Relaxed surfaces of PTe23Sn10In12Mg2 (Imm2)

Miller indices refer to the conventional cell with roughly a = 8.8 Å, b = 12.4 Å, c = 26.4 Å. A slab's termination, or an adsorbate's site, needn't be the most stable one. Unless it was free, the lattice is the bulk crystal's, which may come from another functional.

A (103) slab (24 In, 4 Mg, 2 P, 20 Sn and 46 Te atoms), relaxed in RPBE with the first 49 atoms held:
96
Lattice="12.6707 0 0 -6.3353 19.1625 0 0 0 24.2722" pbc="T T F"
Te 6.335 2.93 6.005
Te 0 3.097 5.994
Te 3.181 6.313 6.021
Te 9.49 6.313 6.021
Te 6.335 9.649 6.031
Te -3.223 12.757 5.995
Te 3.223 12.757 5.995
Te 0 9.51 6.051
Te 6.335 15.918 6.084
Te -3.078 19.128 6.086
Te 3.078 19.128 6.086
In 3.189 3.187 6.208
In 9.482 3.187 6.208
Sn 0 6.381 6.23
In 6.335 6.385 6.193
Sn -3.16 9.62 6.261
Sn 3.16 9.62 6.261
In 0 12.792 6.307
In 6.335 12.795 6.308
Sn -3.15 15.988 6.282
Sn 3.15 15.988 6.282
Te 0 16.122 6.262
Mg 0 19.147 6.384
Sn 0 0.014 6.532
Te 0 6.319 9.229
Te 6.335 12.695 9.217
Te 0 19.062 9.197
Sn 0 3.011 9.297
In 6.335 3.117 9.27
Te 3.178 3.198 9.27
Te 9.493 3.198 9.27
In 3.146 6.419 9.329
Te 6.335 6.379 9.288
In 9.525 6.419 9.329
In 0 9.595 9.348
Te 3.198 9.607 9.283
In 6.335 9.609 9.279
Te 9.473 9.607 9.283
In -3.167 12.79 9.312
In 3.167 12.79 9.312
Te -3.078 15.953 9.281
Mg 0 16.007 9.297
Te 3.078 15.953 9.281
Sn 6.335 16.325 9.276
P 6.335 19.128 9.262
Sn -3.384 19.153 9.288
Sn 3.384 19.153 9.288
Te 0 12.943 9.465
Sn 0 0.004 12.307
Te -0.001 15.827 12.435
Te 6.338 3.143 12.518
Te -3.14 19.121 12.525
Te 3.149 19.122 12.528
Te 0.002 3.16 12.56
Te 3.172 6.366 12.57
Te 9.479 6.37 12.575
Te -0.044 9.77 12.578
Te 6.345 15.889 12.636
Te 6.29 9.472 12.691
Te -3.101 12.779 12.701
Te 3.021 12.774 12.657
In 0.003 19.128 12.685
Sn 3.143 3.164 12.766
Sn 9.526 3.16 12.767
Mg -0.025 12.76 12.827
In 6.33 6.333 12.862
In -0.009 6.419 12.861
Sn -3.155 9.59 12.871
Sn 3.115 9.592 12.862
Sn 6.307 12.694 12.92
In 3.152 15.947 12.854
In -3.132 15.958 12.873
In 6.341 3.122 15.481
Mg -0.02 9.635 15.45
In 3.175 0.02 15.595
In 3.154 6.4 15.649
P 6.254 12.715 15.565
Sn 3.584 12.765 15.644
In 0.043 15.828 15.597
Sn 6.374 15.984 15.647
In 3.192 19.148 15.599
In 9.512 6.364 15.654
Sn 6.32 10.05 15.692
Sn -3.126 12.79 15.703
Te 6.36 19.057 15.708
In 0.009 3.184 15.783
Te -0.116 12.648 15.762
Te 6.35 0.099 15.925
Te 3.304 3.174 15.902
Te 9.384 3.156 15.904
Te -3.052 9.535 15.885
Te 2.985 9.561 15.887
Te 6.33 6.111 15.969
Te -0.001 6.694 15.997
Te -3.111 15.981 16.018
Te 3.192 15.968 16.012
